Relaxed structures from a DFT study of W at the Σ19 (116)[1-10] symmetric tilt grain boundary in bcc Mo

They can include metastable forms and reference structures, such as a clean host or a free molecule. Learned potentials proposed many of the starting structures, and made any amorphous part.

A slab (Mo107W), relaxed in r2SCAN with the first 14 atoms held:
108
Lattice="4.4559 6.867 0 -4.4559 6.867 0 0 0 39.98" pbc="T T F"
Mo -1.113 6.954 18.646
Mo 3.343 6.954 18.646
Mo 1.115 4.88 19.193
Mo 1.115 11.747 19.193
Mo -1.113 2.616 19.312
Mo -1.113 9.483 19.312
Mo 1.115 2.745 20.704
Mo -1.113 4.949 20.741
Mo 1.115 9.612 20.704
Mo -1.113 11.816 20.741
Mo -3.341 7.062 21.288
Mo 1.115 7.062 21.288
Mo -1.113 2.389 22.086
Mo -1.113 9.256 22.086
Mo -1.113 4.176 6.5
Mo -1.113 11.043 6.5
Mo 1.115 1.932 6.999
Mo 1.115 8.799 6.999
Mo -1.113 6.521 7.423
Mo 3.343 6.521 7.423
Mo 1.115 4.432 7.795
Mo 1.115 11.299 7.795
Mo -1.113 2.313 8.275
Mo -1.113 9.18 8.275
Mo -3.341 7.001 8.815
Mo 1.115 7.001 8.815
Mo -1.113 4.841 9.397
Mo -1.113 11.708 9.396
Mo 1.115 2.673 9.896
Mo 1.115 9.54 9.896
Mo -1.113 7.361 10.405
Mo 3.343 7.361 10.405
Mo -3.341 5.189 10.884
Mo 1.115 5.189 10.884
Mo -1.113 3.01 11.395
Mo -1.113 9.877 11.395
Mo -3.341 7.709 11.907
Mo 1.115 7.709 11.907
Mo -1.113 5.548 12.44
Mo 3.343 5.548 12.44
Mo 1.115 3.387 12.953
Mo 1.115 10.254 12.953
Mo -1.113 8.075 13.436
Mo 3.343 8.075 13.436
Mo -3.341 5.917 13.974
Mo 1.115 5.917 13.974
Mo -1.113 3.744 14.469
Mo -1.113 10.611 14.469
Mo -3.341 8.431 14.959
Mo 1.115 8.431 14.959
Mo -1.113 6.265 15.51
Mo 3.343 6.265 15.51
Mo 1.115 4.112 16.023
Mo 1.115 10.979 16.023
Mo -1.113 1.9 16.448
Mo -1.113 8.767 16.448
Mo -3.341 6.627 17.087
Mo 1.115 6.627 17.087
Mo -1.113 4.501 17.547
Mo -1.113 11.368 17.547
Mo 1.115 2.259 17.933
Mo 1.115 9.126 17.933
Mo 1.115 4.636 22.432
Mo 1.115 11.503 22.432
Mo -1.113 6.748 22.876
Mo 3.343 6.748 22.875
Mo 1.115 2.021 23.544
Mo 1.115 8.887 23.544
Mo -1.113 4.236 23.96
Mo -1.113 11.103 23.96
Mo -3.341 6.385 24.46
Mo 1.115 6.385 24.46
Mo -1.113 8.544 25.034
Mo 3.343 8.544 25.033
Mo 1.115 3.863 25.512
Mo 1.115 10.73 25.512
Mo -1.113 6.034 26.004
Mo 3.343 6.034 26.004
Mo -3.341 8.192 26.546
Mo 1.114 8.192 26.546
Mo -1.113 3.503 27.027
Mo -1.113 10.372 27.029
Mo -3.342 5.665 27.538
Mo 1.115 5.665 27.538
Mo -1.113 7.825 28.078
Mo 3.342 7.825 28.075
Mo 1.114 3.127 28.585
Mo 1.115 9.994 28.585
Mo -1.114 5.303 29.094
Mo 3.342 5.306 29.097
Mo -3.342 7.475 29.574
Mo 1.115 7.475 29.574
Mo -1.114 2.786 30.084
Mo -1.114 9.657 30.086
Mo 1.115 4.957 30.586
Mo 1.113 11.824 30.586
W -1.114 7.111 31.163
Mo 3.342 7.115 31.168
Mo 1.116 2.424 31.708
Mo 1.112 9.291 31.708
Mo -1.114 4.548 32.181
Mo -1.114 11.409 32.186
Mo -3.34 6.634 32.562
Mo 1.112 6.634 32.562
Mo -1.114 2.047 32.983
Mo -1.114 8.931 32.995
Mo 1.105 4.278 33.481
Mo 1.123 11.145 33.481
